Relaxed structures from a DFT study of these cases:
- W (Im-3m)
- pseudomorphic W on bare WC(0001), ending in W

They can include metastable forms and reference structures, such as a clean host or a free molecule. Learned potentials proposed many of the starting structures, and made any amorphous part.

Whole layers (C3W5), relaxed in r2SCAN+rVV10 with the first 3 atoms held:
8
Lattice="2.5176 1.4536 0 -2.5176 1.4536 0 0 0 30.5" pbc="T T F"
W 0 0 2
C -0.839 1.454 3.416
W 0 0 4.833
C -0.84 1.453 6.254
W -0.001 2.906 7.67
C -0.84 1.452 9.106
W -0.001 2.905 10.489
W -0.841 1.451 12.856

Whole layers (C3W5), relaxed in r2SCAN+rVV10 with the first 3 atoms held:
8
Lattice="2.5176 1.4536 0 -2.5176 1.4536 0 0 0 30.5" pbc="T T F"
W 0 0 2
C -0.839 1.454 3.416
W 0 0 4.833
C -0.84 1.455 6.259
W -0.001 0.002 7.667
C -0.841 1.457 9.116
W -0.003 0.004 10.487
W 0.837 1.457 12.819

Whole layers (C3W5), relaxed in r2SCAN+rVV10 with the first 3 atoms held:
8
Lattice="2.5176 1.4536 0 -2.5176 1.4536 0 0 0 30.5" pbc="T T F"
W 0 0 2
C -0.839 1.454 3.416
W 0 0 4.833
C -0.839 1.454 6.253
W 0.001 0.002 7.67
C -0.839 1.454 9.099
W -0.012 2.886 10.496
W -0.639 1.801 12.813

Whole layers (C3W5), relaxed in PBEsol with the first 3 atoms held:
8
Lattice="2.5176 1.4536 0 -2.5176 1.4536 0 0 0 30.5" pbc="T T F"
W 0 0 2
C -0.839 1.454 3.416
W 0 0 4.833
C -0.839 1.454 6.245
W 0.002 0.002 7.66
C -0.833 1.451 9.072
W 0.031 2.881 10.486
W 0.037 1.506 12.671

Whole layers (C3W5), relaxed in rev-vdW-DF2 with the first 3 atoms held:
8
Lattice="2.5176 1.4536 0 -2.5176 1.4536 0 0 0 30.5" pbc="T T F"
W 0 0 2
C -0.839 1.454 3.416
W 0 0 4.833
C -0.839 1.454 6.258
W 0.002 0.002 7.682
C -0.834 1.45 9.11
W 0.02 2.869 10.528
W -0.008 1.567 12.772

Whole layers (C3W5), relaxed in RPBE with the first 3 atoms held:
8
Lattice="2.5176 1.4536 0 -2.5176 1.4536 0 0 0 30.5" pbc="T T F"
W 0 0 2
C -0.839 1.454 3.416
W 0 0 4.833
C -0.84 1.454 6.271
W 0.001 0.003 7.705
C -0.836 1.453 9.149
W 0 2.881 10.568
W -0.24 1.61 12.885

Whole layers (C3W5), relaxed in r2SCAN+rVV10 with the first 3 atoms held:
8
Lattice="2.5176 1.4536 0 -2.5176 1.4536 0 0 0 30.5" pbc="T T F"
W 0 0 2
C -0.839 1.454 3.416
W 0 0 4.833
C -0.839 1.454 6.25
W 0.002 0.002 7.667
C -0.835 1.449 9.084
W 0.032 2.869 10.503
W 0.051 1.54 12.694

Whole layers (C3W6), relaxed in r2SCAN+rVV10 with the first 3 atoms held:
9
Lattice="2.5176 1.4536 0 -2.5176 1.4536 0 0 0 30.5" pbc="T T F"
W 0 0 2
C -0.839 1.454 3.416
W 0 0 4.833
C -0.839 1.454 6.252
W 0 2.906 7.668
C -0.84 1.452 9.095
W -0.005 0.006 10.491
W -1.158 2.001 12.796
W 0.123 2.687 14.903

Whole layers (C3W6), relaxed in r2SCAN+rVV10 with the first 3 atoms held:
9
Lattice="2.5176 1.4536 0 -2.5176 1.4536 0 0 0 30.5" pbc="T T F"
W 0 0 2
C -0.839 1.454 3.416
W 0 0 4.833
C -0.839 1.453 6.252
W 0.001 0.001 7.67
C -0.838 1.454 9.102
W 0 2.904 10.489
W -0.79 1.532 12.877
W 0.479 0.821 14.939

Whole layers (C3W6), relaxed in r2SCAN+rVV10 with the first 3 atoms held:
9
Lattice="2.5176 1.4536 0 -2.5176 1.4536 0 0 0 30.5" pbc="T T F"
W 0 0 2
C -0.839 1.454 3.416
W 0 0 4.833
C -0.839 1.454 6.252
W 0 2.906 7.67
C -0.839 1.452 9.102
W -0.002 0.002 10.489
W -0.798 1.376 12.875
W 0.471 2.085 14.938

Whole layers (C3W6), relaxed in r2SCAN+rVV10 with the first 3 atoms held:
9
Lattice="2.5176 1.4536 0 -2.5176 1.4536 0 0 0 30.5" pbc="T T F"
W 0 0 2
C -0.839 1.454 3.416
W 0 0 4.833
C -0.839 1.454 6.252
W 0.001 0.001 7.669
C -0.838 1.454 9.095
W -0.003 2.901 10.491
W -1.154 0.906 12.797
W 0.128 0.219 14.904

Whole layers (C3W6), relaxed in r2SCAN+rVV10 with the first 3 atoms held:
9
Lattice="2.5176 1.4536 0 -2.5176 1.4536 0 0 0 30.5" pbc="T T F"
W 0 0 2
C -0.839 1.454 3.416
W 0 0 4.833
C -0.839 1.454 6.257
W -0.001 0.001 7.667
C -0.84 1.455 9.11
W 0.003 2.902 10.486
W 0.792 1.537 12.866
W -0.479 0.835 14.931

Whole layers (C3W6), relaxed in PBEsol with the first 3 atoms held:
9
Lattice="2.5176 1.4536 0 -2.5176 1.4536 0 0 0 30.5" pbc="T T F"
W 0 0 2
C -0.839 1.454 3.416
W 0 0 4.833
C -0.84 1.453 6.246
W 2.516 1.453 7.661
C -0.839 1.453 9.082
W -2.513 1.453 10.473
W -0.348 1.452 12.785
W 2.108 1.451 14.876

Whole layers (C3W6), relaxed in rev-vdW-DF2 with the first 3 atoms held:
9
Lattice="2.5176 1.4536 0 -2.5176 1.4536 0 0 0 30.5" pbc="T T F"
W 0 0 2
C -0.839 1.454 3.416
W 0 0 4.833
C -0.84 1.454 6.257
W 2.516 1.454 7.683
C -0.838 1.454 9.114
W -2.514 1.454 10.517
W -0.365 1.454 12.849
W 2.094 1.454 14.968

Whole layers (C3W6), relaxed in RPBE with the first 3 atoms held:
9
Lattice="2.5176 1.4536 0 -2.5176 1.4536 0 0 0 30.5" pbc="T T F"
W 0 0 2
C -0.839 1.454 3.416
W 0 0 4.833
C -0.84 1.454 6.269
W -0.002 0.001 7.705
C -0.837 1.456 9.148
W 0.001 0.003 10.558
W -0.439 1.456 12.935
W 2.024 1.458 15.082

Whole layers (C3W6), relaxed in r2SCAN+rVV10 with the first 3 atoms held:
9
Lattice="2.5176 1.4536 0 -2.5176 1.4536 0 0 0 30.5" pbc="T T F"
W 0 0 2
C -0.839 1.454 3.416
W 0 0 4.833
C -0.839 1.454 6.252
W 2.516 1.454 7.669
C -0.841 1.454 9.095
W -2.511 1.454 10.491
W -0.208 1.453 12.798
W 2.262 1.453 14.905

Whole layers (C3W7), relaxed in r2SCAN+rVV10 with the first 3 atoms held:
10
Lattice="2.5176 1.4536 0 -2.5176 1.4536 0 0 0 30.5" pbc="T T F"
W 0 0 2
C -0.839 1.454 3.416
W 0 0 4.833
C -0.84 1.454 6.251
W 2.517 1.453 7.668
C -0.836 1.453 9.093
W -2.509 1.453 10.492
W -0.101 1.453 12.778
W 2.364 1.452 15.014
W -0.175 1.454 17.14

Whole layers (C3W7), relaxed in r2SCAN+rVV10 with the first 3 atoms held:
10
Lattice="2.5176 1.4536 0 -2.5176 1.4536 0 0 0 30.5" pbc="T T F"
W 0 0 2
C -0.839 1.454 3.416
W 0 0 4.833
C -0.84 1.452 6.249
W -0.001 2.906 7.669
C -0.837 1.453 9.089
W -2.502 1.453 10.494
W -0.072 1.44 12.75
W 2.204 1.391 15.019
W 1.025 0.741 17.139

Whole layers (C3W7), relaxed in r2SCAN+rVV10 with the first 3 atoms held:
10
Lattice="2.5176 1.4536 0 -2.5176 1.4536 0 0 0 30.5" pbc="T T F"
W 0 0 2
C -0.839 1.454 3.416
W 0 0 4.833
C -0.839 1.453 6.249
W -2.517 1.453 7.668
C -0.839 1.456 9.088
W -0.006 0.015 10.494
W -1.233 2.114 12.749
W 0.104 2.613 15.018
W 0.132 1.268 17.138

Whole layers (C3W7), relaxed in r2SCAN+rVV10 with the first 3 atoms held:
10
Lattice="2.5176 1.4536 0 -2.5176 1.4536 0 0 0 30.5" pbc="T T F"
W 0 0 2
C -0.839 1.454 3.416
W 0 0 4.833
C -0.838 1.452 6.251
W 0.001 2.906 7.668
C -0.84 1.456 9.093
W -0.003 0.006 10.492
W -1.204 2.089 12.779
W 0.081 2.77 15.016
W -1.167 2.025 17.141

Whole layers (C3W7), relaxed in PBEsol with the first 3 atoms held:
10
Lattice="2.5176 1.4536 0 -2.5176 1.4536 0 0 0 30.5" pbc="T T F"
W 0 0 2
C -0.839 1.454 3.416
W 0 0 4.833
C -0.84 1.454 6.245
W 2.517 1.453 7.66
C -0.836 1.453 9.079
W -2.508 1.453 10.475
W -0.134 1.453 12.757
W 2.316 1.453 14.982
W -0.23 1.453 17.099

Whole layers (C3W7), relaxed in rev-vdW-DF2 with the first 3 atoms held:
10
Lattice="2.5176 1.4536 0 -2.5176 1.4536 0 0 0 30.5" pbc="T T F"
W 0 0 2
C -0.839 1.454 3.416
W 0 0 4.833
C -0.84 1.454 6.257
W 2.516 1.454 7.682
C -0.836 1.454 9.112
W -2.51 1.454 10.519
W -0.148 1.454 12.823
W 2.298 1.454 15.068
W -0.251 1.454 17.214

Whole layers (C3W7), relaxed in RPBE with the first 3 atoms held:
10
Lattice="2.5176 1.4536 0 -2.5176 1.4536 0 0 0 30.5" pbc="T T F"
W 0 0 2
C -0.839 1.454 3.416
W 0 0 4.833
C -0.84 1.454 6.269
W -0.001 0.002 7.703
C -0.836 1.456 9.147
W 0.005 0.003 10.56
W -0.163 1.46 12.904
W 2.289 1.462 15.18
W -0.258 1.462 17.36
